Relaxed surfaces of Bi2SnSe4 (R-3m)

Miller indices refer to the conventional cell with roughly a = 4.2 Å, c = 41.4 Å. A slab's termination, or an adsorbate's site, needn't be the most stable one. Unless it was free, the lattice is the bulk crystal's, which may come from another functional.

A (0001) slab (2 Bi, 4 Se and 1 Sn atoms), relaxed in r2SCAN+rVV10:
7
Lattice="4.1676 0 0 -2.0838 3.6093 0 0 0 24.9253" pbc="T T F"
Se 0 0 7.234
Bi 0 2.406 8.761
Se 2.084 1.203 10.708
Sn 0 0 12.463
Se 0 2.406 14.217
Bi 2.084 1.203 16.164
Se 0 0 17.692
